Relaxed structures: Fm-3m PbF2(111) on R-3m MgB9N(10-11)

5 cells of PbF2(111) on 2 of MgB9N(10-11), with [1-21] along [1-10-1]; the film is strained by +2.8% and −3.1% in the plane and +0.4% along its normal. The learned potential PET-MAD placed the film on the substrate, for up to three pairs of terminations. DFT then relaxed up to 6 Å on each side of the interface, with the rest of the substrate held and the rest of the film rigid, and the same atoms of each slab alone.

The interface (144 B, 60 F, 16 Mg, 16 N and 30 Pb atoms), relaxed in r2SCAN+rVV10:
266
Lattice="2.7379 6.8397 0 -8.2138 6.8397 0 0 0 50.4" pbc="T T F"
B 0 3.509 6.554
B -2.738 10.348 6.554
B -0.003 0.467 6.703
B -3.538 5.949 6.657
B 1.938 5.949 6.657
B -1.937 5.95 6.657
B -2.741 7.307 6.703
B -4.675 12.79 6.657
N -2.737 2.497 6.802
N -5.475 9.336 6.802
Mg -5.471 7.343 7.023
Mg 0.005 7.343 7.023
B -4.571 4.779 7.227
B -0.9 4.781 7.224
B 0.905 4.779 7.227
B -3.638 11.621 7.224
B 0.001 2.02 7.336
B -1.503 3.034 7.291
B -2.737 8.86 7.336
B -6.711 9.876 7.287
B -4.241 9.874 7.291
B -1.235 9.876 7.287
B -4.022 4.061 8.812
B -1.452 4.062 8.812
B 1.453 4.06 8.812
B -5.475 5.128 8.751
B 0.001 5.128 8.751
B -4.19 10.902 8.812
B -0.881 2.346 8.878
B 0.882 2.346 8.877
B -3.619 9.186 8.878
B -1.856 9.186 8.877
Mg -2.738 6.588 9.053
Mg -5.476 13.428 9.053
N -2.737 4.525 9.45
B -5.476 6.608 9.543
B 0 6.608 9.543
N -5.475 11.364 9.45
B 0.001 3.638 9.748
B -6.347 8.105 9.711
B -4.605 8.107 9.713
B -0.872 8.105 9.711
B 0.871 8.107 9.713
B -2.737 10.478 9.748
B -2.738 4.572 10.951
B -6.347 6.933 11.009
B -4.605 6.933 11.009
B -0.871 6.933 11.009
B 0.871 6.933 11.009
B -5.476 11.412 10.951
B -5.476 8.454 11.165
B 0 8.454 11.165
N 0 3.639 11.275
N -2.738 10.479 11.275
Mg 0 1.61 11.757
Mg -2.738 8.45 11.757
B -4.193 4.141 11.917
B -1.283 4.141 11.917
B 1.283 4.141 11.917
B -3.623 5.843 11.85
B -1.853 5.843 11.85
B 1.853 5.843 11.85
B -4.021 10.981 11.917
B -4.591 12.683 11.85
B -2.738 3.097 11.977
B -5.476 9.937 11.977
B -2.738 6.198 13.342
B -5.476 13.037 13.342
B -4.193 5.154 13.403
B -1.283 5.154 13.403
B 1.283 5.154 13.403
B -4.021 11.994 13.403
B -3.623 3.452 13.469
B -1.853 3.452 13.469
B -6.361 10.291 13.469
B -4.591 10.291 13.469
Mg -5.476 7.685 13.563
Mg 0 7.685 13.563
N -5.476 5.656 14.045
N 0 5.656 14.045
B 0 0.841 14.155
B -2.738 7.68 14.155
B -0.871 2.362 14.31
B 0.871 2.362 14.31
B -3.609 9.202 14.31
B -1.867 9.202 14.31
B -2.738 4.723 14.368
B -5.476 11.563 14.368
B -0.871 1.19 15.623
B -5.476 5.668 15.565
B 0 5.668 15.565
B -7.342 8.029 15.623
B -3.609 8.029 15.623
B -1.867 8.029 15.623
B 0 2.711 15.779
B -2.738 9.55 15.779
N -2.738 4.735 15.888
N -5.476 11.575 15.888
Mg -2.738 2.706 16.37
Mg -5.476 9.546 16.37
B -4.021 5.237 16.531
B -1.455 5.237 16.531
B 1.455 5.237 16.531
B -6.361 6.939 16.464
B -4.591 6.939 16.464
B -0.885 6.939 16.464
B 0.885 6.939 16.464
B -4.193 12.077 16.531
B 0 4.193 16.591
B -2.738 11.033 16.591
B -6.931 6.25 18.017
B -4.021 6.25 18.017
B -1.455 6.25 18.017
B 1.455 6.25 18.017
B -5.476 7.294 17.956
B 0 7.294 17.956
B -4.591 4.548 18.083
B -0.885 4.548 18.083
B 0.885 4.548 18.083
B -3.623 11.387 18.083
Mg 0 1.942 18.177
Mg -2.738 8.781 18.177
N -2.738 6.752 18.659
N -5.476 13.592 18.659
B -5.476 8.776 18.768
B 0 8.776 18.768
B -3.609 3.458 18.924
B -1.867 3.458 18.924
B -6.347 10.298 18.924
B -4.605 10.298 18.924
B -5.476 5.819 18.982
B 0 5.819 18.982
B -1.872 2.288 20.236
B -2.746 6.764 20.187
B -6.34 9.122 20.237
B -4.605 9.13 20.248
B -0.86 9.118 20.248
B -5.474 13.604 20.183
B -2.742 3.803 20.396
B -5.471 10.655 20.39
N -5.48 5.853 20.503
N -0.001 5.862 20.49
Mg -0.007 3.804 20.802
Mg -2.664 10.638 20.895
B -0.889 1.205 21.068
B -1.292 6.333 21.126
B 1.283 6.346 21.128
B -7.323 8.041 21.082
B -3.631 8.036 21.107
B -1.855 8.039 21.092
B -2.75 5.284 21.203
B -6.756 6.342 21.152
B -4.197 6.334 21.156
B -5.475 12.138 21.219
B -0.017 1.551 22.575
B -1.258 7.351 22.633
B 1.24 7.373 22.609
B -2.746 8.358 22.632
B -3.656 5.636 22.75
B -1.833 5.623 22.71
B 1.828 5.684 22.727
B -6.712 7.396 22.683
B -4.239 7.363 22.678
Mg -5.439 9.835 22.81
B -4.564 12.495 22.766
B 0.098 3.123 23.138
Mg -2.65 2.998 23.236
B 0.921 4.432 23.236
B -0.744 4.495 23.178
B -4.616 4.419 23.319
N -0.017 7.798 23.266
N -5.474 7.855 23.298
B -2.713 9.917 23.273
B -3.556 11.294 23.3
B -0.037 0.11 23.534
B -2.727 6.874 23.559
F -0.203 0.327 24.943
F -2.642 6.924 24.987
F -2.12 2.782 25.151
Pb -0.031 7.289 25.652
Pb 0.29 3.076 26.265
Pb -3.497 4.387 26.337
Pb -6.734 5.85 26.298
Pb -4.143 8.826 26.26
F -5.624 10.876 26.712
F -1.463 8.822 26.75
F -6.388 8.205 26.927
F -1.234 4.906 26.97
F -4.439 6.514 27.022
F -1.07 1.414 27.18
F -2.992 10.839 27.337
F -4.559 12.829 28.542
F -4.037 8.64 28.636
F 0.455 3.279 28.662
F -3.386 4.489 28.682
F -0.188 7.27 28.908
Pb -0.609 0.974 29.51
Pb -1.05 5.093 29.525
Pb -1.628 9.123 29.469
Pb -5.454 10.535 29.509
Pb -4.917 6.422 29.57
F -2.007 2.794 30.376
F 1.279 5.53 30.376
F -2.555 6.898 30.376
F -6.388 8.266 30.376
F -3.102 11.002 30.376
F -0.526 0.916 32.071
F -1.074 5.02 32.071
F -4.907 6.388 32.071
F -1.622 9.124 32.071
F -5.455 10.492 32.071
Pb -1.999 2.769 32.93
Pb 1.287 5.505 32.93
Pb -2.547 6.873 32.93
Pb -6.38 8.241 32.93
Pb -3.094 10.977 32.93
F 0.366 3.25 33.791
F -3.467 4.618 33.791
F -0.182 7.354 33.791
F -4.015 8.722 33.791
F -4.562 12.826 33.791
F -1.987 2.74 35.486
F 1.299 5.476 35.486
F -2.534 6.844 35.486
F -6.367 8.212 35.486
F -3.082 10.948 35.486
Pb 0.374 3.225 36.346
Pb -3.459 4.593 36.346
Pb -0.174 7.329 36.346
Pb -4.007 8.697 36.346
Pb -4.554 12.8 36.346
F -0.547 0.97 37.207
F -1.094 5.074 37.207
F -4.927 6.442 37.207
F -1.642 9.178 37.207
F -5.475 10.546 37.207
F 0.386 3.196 38.901
F -3.447 4.564 38.901
F -0.161 7.3 38.901
F -3.995 8.668 38.901
F -4.542 12.772 38.901
Pb -0.536 0.946 39.775
Pb -1.084 5.05 39.775
Pb -4.917 6.417 39.775
Pb -1.631 9.153 39.775
Pb -5.464 10.521 39.775
F -2.009 2.798 40.704
F 1.277 5.534 40.704
F -2.556 6.902 40.704
F -6.39 8.27 40.704
F -3.104 11.005 40.704
F -0.521 0.9 42.238
F -1.069 5.004 42.238
F -4.902 6.372 42.238
F -1.616 9.108 42.238
F -5.449 10.476 42.238
Pb -1.989 2.757 43.171
Pb 1.297 5.493 43.171
Pb -2.536 6.861 43.171
Pb -6.37 8.229 43.171
Pb -3.084 10.965 43.171
F 0.368 3.219 43.848
F -3.465 4.587 43.848
F -0.179 7.323 43.848
F -4.012 8.691 43.848
F -4.56 12.794 43.848

The strained slab of Fm-3m PbF2(111) alone (60 F and 30 Pb atoms), relaxed in r2SCAN+rVV10:
90
Lattice="2.7379 6.8397 0 -8.2138 6.8397 0 0 0 32" pbc="T T F"
F -2.023 2.753 6.836
F 1.265 5.492 6.837
F -2.569 6.85 6.827
F -6.397 8.226 6.832
F -3.118 10.959 6.83
Pb 0.345 3.221 7.501
Pb -3.494 4.587 7.497
Pb -0.209 7.323 7.493
Pb -4.035 8.688 7.495
Pb -4.581 12.796 7.5
F -0.574 0.969 8.412
F -1.126 5.076 8.417
F -4.951 6.444 8.422
F -1.673 9.18 8.411
F -5.499 10.548 8.426
F 0.373 3.166 9.94
F -3.463 4.537 9.936
F -0.179 7.277 9.937
F -4.006 8.641 9.934
F -4.566 12.746 9.938
Pb -0.559 0.926 10.869
Pb -1.103 5.03 10.872
Pb -4.938 6.397 10.873
Pb -1.652 9.133 10.87
Pb -5.484 10.5 10.875
F -2.029 2.779 11.739
F 1.257 5.515 11.739
F -2.576 6.883 11.739
F -6.409 8.251 11.739
F -3.124 10.987 11.739
F -0.548 0.901 13.434
F -1.096 5.005 13.434
F -4.929 6.373 13.434
F -1.643 9.109 13.434
F -5.476 10.477 13.434
Pb -2.021 2.754 14.293
Pb 1.265 5.49 14.293
Pb -2.568 6.858 14.293
Pb -6.401 8.226 14.293
Pb -3.116 10.962 14.293
F 0.344 3.235 15.155
F -3.489 4.603 15.155
F -0.203 7.339 15.155
F -4.036 8.707 15.155
F -4.584 12.811 15.155
F -2.008 2.725 16.849
F 1.277 5.461 16.849
F -2.556 6.829 16.849
F -6.389 8.197 16.849
F -3.104 10.933 16.849
Pb 0.352 3.21 17.709
Pb -3.481 4.578 17.709
Pb -0.195 7.314 17.709
Pb -4.028 8.682 17.709
Pb -4.576 12.786 17.709
F -0.568 0.955 18.57
F -1.116 5.059 18.57
F -4.949 6.427 18.57
F -1.664 9.163 18.57
F -5.497 10.531 18.57
F 0.364 3.181 20.265
F -3.469 4.549 20.265
F -0.183 7.285 20.265
F -4.016 8.653 20.265
F -4.564 12.757 20.265
Pb -0.558 0.931 21.139
Pb -1.105 5.035 21.139
Pb -4.938 6.402 21.139
Pb -1.653 9.138 21.139
Pb -5.486 10.506 21.139
F -2.031 2.783 22.068
F 1.255 5.519 22.068
F -2.578 6.886 22.068
F -6.411 8.255 22.068
F -3.126 10.99 22.068
F -0.543 0.885 23.601
F -1.09 4.989 23.601
F -4.923 6.357 23.601
F -1.638 9.093 23.601
F -5.471 10.461 23.601
Pb -2.011 2.742 24.534
Pb 1.275 5.478 24.534
Pb -2.558 6.846 24.534
Pb -6.391 8.214 24.534
Pb -3.106 10.95 24.534
F 0.347 3.204 25.212
F -3.486 4.572 25.212
F -0.201 7.308 25.212
F -4.034 8.676 25.212
F -4.582 12.779 25.212

The interface (144 B, 60 F, 16 Mg, 16 N and 30 Pb atoms), relaxed in r2SCAN+rVV10:
266
Lattice="2.7379 6.8397 0 -8.2138 6.8397 0 0 0 51.2" pbc="T T F"
B -1.346 2.938 6.944
B -2.734 3.965 6.889
B -6.867 9.777 6.944
B -4.084 9.778 6.944
B -1.391 9.777 6.944
B -5.472 10.805 6.889
B -6.304 8.076 6.99
B -4.649 8.076 6.989
B -0.828 8.076 6.99
B 0.827 8.076 6.989
Mg -5.486 5.531 7.137
Mg -0.01 5.531 7.137
N 0.002 3.392 7.43
N -2.736 10.232 7.43
B -2.738 5.515 7.497
B -5.476 12.354 7.497
B -7.364 6.999 7.664
B -3.589 6.996 7.663
B -1.888 6.999 7.664
B 1.886 6.996 7.663
B -2.738 2.495 7.882
B -5.476 9.335 7.882
B 0.001 3.464 8.97
B -3.601 5.846 9.01
B -1.873 5.848 9.011
B 1.875 5.846 9.01
B -2.737 10.303 8.97
B -4.611 12.687 9.011
B 0 0.511 9.164
B -2.738 7.351 9.164
N -2.737 2.559 9.38
N -5.475 9.398 9.38
Mg -5.476 7.358 9.713
Mg 0 7.358 9.713
B -4.591 4.764 9.852
B -0.884 4.764 9.852
B 0.885 4.764 9.852
B -3.622 11.603 9.852
B 0.001 1.99 9.992
B -1.453 3.057 9.961
B -2.737 8.829 9.992
B -6.759 9.896 9.962
B -4.191 9.897 9.961
B -1.283 9.896 9.962
B -4.021 4.058 11.412
B -1.455 4.058 11.412
B 1.455 4.058 11.412
B -5.476 5.102 11.351
B 0 5.102 11.351
B -4.193 10.898 11.412
B -0.885 2.356 11.478
B 0.885 2.356 11.478
B -3.623 9.195 11.478
B -1.853 9.195 11.478
Mg -2.738 6.589 11.572
Mg -5.476 13.429 11.572
N -2.738 4.56 12.054
N -5.476 11.4 12.054
B -5.476 6.584 12.164
B 0 6.584 12.164
B -6.347 8.106 12.319
B -4.605 8.106 12.319
B -0.871 8.106 12.319
B 0.871 8.106 12.319
B 0 3.627 12.377
B -2.738 10.467 12.377
B -2.738 4.572 13.574
B -6.347 6.933 13.632
B -4.605 6.933 13.632
B -0.871 6.933 13.632
B 0.871 6.933 13.632
B -5.476 11.412 13.574
B -5.476 8.454 13.788
B 0 8.454 13.788
N 0 3.639 13.897
N -2.738 10.479 13.897
Mg 0 1.61 14.379
Mg -2.738 8.45 14.379
B -4.193 4.141 14.54
B -1.283 4.141 14.54
B 1.283 4.141 14.54
B -3.623 5.843 14.473
B -1.853 5.843 14.473
B 1.853 5.843 14.473
B -4.021 10.981 14.54
B -4.591 12.683 14.473
B -2.738 3.097 14.6
B -5.476 9.937 14.6
B -4.193 5.154 16.025
B -1.283 5.154 16.025
B 1.283 5.154 16.025
B -2.738 6.198 15.965
B -4.021 11.994 16.025
B -5.476 13.037 15.965
B -3.623 3.452 16.092
B -1.853 3.452 16.092
B -6.361 10.291 16.092
B -4.591 10.291 16.092
Mg -5.476 7.685 16.186
Mg 0 7.685 16.186
N -5.476 5.656 16.668
N 0 5.656 16.668
B 0 0.841 16.777
B -2.738 7.68 16.777
B -0.871 2.362 16.933
B 0.871 2.362 16.933
B -3.609 9.202 16.933
B -1.867 9.202 16.933
B -2.738 4.723 16.991
B -5.476 11.563 16.991
B -0.871 1.19 18.246
B -5.476 5.668 18.188
B 0 5.668 18.188
B -7.342 8.029 18.246
B -3.609 8.029 18.246
B -1.867 8.029 18.246
B 0 2.711 18.401
B -2.738 9.55 18.401
N -2.738 4.735 18.511
N -5.476 11.575 18.511
Mg -2.738 2.706 18.993
Mg -5.476 9.546 18.993
B -6.361 6.939 19.087
B -4.591 6.939 19.087
B -0.885 6.939 19.087
B 0.885 6.939 19.087
B 0 4.193 19.214
B -4.021 5.237 19.154
B -1.455 5.237 19.154
B 1.455 5.237 19.154
B -2.738 11.033 19.214
B -4.193 12.077 19.154
B -6.924 6.247 20.642
B -4.012 6.259 20.637
B -1.457 6.262 20.624
B 1.454 6.251 20.625
B -5.47 7.299 20.581
B 0.001 7.309 20.571
Mg 0.025 1.93 20.749
B 0.886 4.547 20.709
B -4.583 4.55 20.709
B -0.884 4.552 20.712
B -3.621 11.387 20.719
Mg -2.76 8.824 20.855
N -2.723 6.776 21.249
N -5.483 13.577 21.268
B -5.494 8.786 21.399
B -0.003 8.787 21.393
B -3.599 3.468 21.556
B -1.866 3.468 21.563
B -5.457 5.82 21.619
B 0 5.839 21.569
B -6.37 10.281 21.557
B -4.616 10.314 21.59
B -2.702 6.823 22.778
B -5.488 13.61 22.789
B -1.893 2.294 22.903
B -6.338 9.109 22.902
B -4.618 9.088 22.892
B -0.865 9.177 22.892
B -2.737 3.855 23.04
N -5.432 5.832 23.145
N 0.018 5.918 23.094
B -5.516 10.596 23.072
Mg -0.085 3.81 23.441
B -0.653 1.38 23.521
B -1.988 8.196 23.63
B -4.093 6.338 23.664
B -1.298 6.26 23.737
B 1.28 6.276 23.672
B -6.738 6.356 23.741
B -7.291 7.976 23.746
B -3.623 8.029 23.734
Mg -2.743 10.641 23.733
B -5.245 12.107 23.657
B -2.718 5.335 23.861
F -1.028 7.328 24.834
F 1.301 6.383 25.084
F 0.155 3.849 25.292
F -2.763 10.745 25.67
Pb -4.204 6.795 26.11
Pb 0.321 1.593 26.404
Pb -5.091 11.167 26.499
Pb -0.839 9.48 26.639
F -5.639 8.845 26.651
Pb -0.677 5.653 26.866
F -2.341 7.821 27.24
F -7.06 6.419 27.384
F 0.59 7.707 27.501
F -2.699 4.676 27.588
F 1.007 4.187 27.676
F -1.153 9.593 28.95
F -4.662 10.904 28.866
F 0.086 1.516 29.279
F -0.574 5.613 29.284
F -4.364 6.912 29.326
Pb -6.685 6.43 29.915
Pb -2.935 5.088 30.048
Pb 0.49 7.804 30.034
Pb -3.434 9.069 30.024
Pb 0.948 3.677 30.062
F -1.395 3.213 30.878
F -5.228 4.581 30.878
F 1.891 5.949 30.878
F -1.942 7.317 30.878
F -5.775 8.685 30.878
F 0.958 3.723 32.573
F -2.875 5.091 32.573
F -6.708 6.459 32.573
F 0.41 7.827 32.573
F -3.423 9.195 32.573
Pb -1.403 3.239 33.432
Pb -5.236 4.607 33.432
Pb 1.883 5.974 33.432
Pb -1.95 7.342 33.432
Pb -5.783 8.71 33.432
F 0.066 1.389 34.293
F -0.482 5.493 34.293
F -4.315 6.861 34.293
F -1.03 9.597 34.293
F -4.863 10.965 34.293
F -1.415 3.268 35.988
F -5.248 4.636 35.988
F 1.871 6.003 35.988
F -1.962 7.371 35.988
F -5.796 8.739 35.988
Pb 0.058 1.415 36.847
Pb -0.49 5.519 36.847
Pb -4.323 6.886 36.847
Pb -1.038 9.622 36.847
Pb -4.871 10.99 36.847
F 0.978 3.669 37.709
F -2.855 5.037 37.709
F -6.688 6.405 37.709
F 0.431 7.773 37.709
F -3.402 9.141 37.709
F 0.045 1.444 39.403
F -0.502 5.547 39.403
F -4.335 6.915 39.403
F -1.05 9.651 39.403
F -4.883 11.019 39.403
Pb 0.968 3.694 40.277
Pb -2.866 5.062 40.277
Pb -6.699 6.43 40.277
Pb 0.42 7.798 40.277
Pb -3.413 9.166 40.277
F -1.393 3.21 41.206
F -5.226 4.578 41.206
F 1.893 5.946 41.206
F -1.94 7.314 41.206
F -5.773 8.682 41.206
F 0.953 3.739 42.74
F -2.88 5.107 42.74
F -6.714 6.475 42.74
F 0.405 7.843 42.74
F -3.428 9.211 42.74
Pb -1.413 3.251 43.673
Pb -5.246 4.618 43.673
Pb 1.873 5.986 43.673
Pb -1.96 7.354 43.673
Pb -5.793 8.722 43.673
F 0.063 1.421 44.35
F -0.484 5.525 44.35
F -4.318 6.893 44.35
F -1.032 9.628 44.35
F -4.865 10.996 44.35
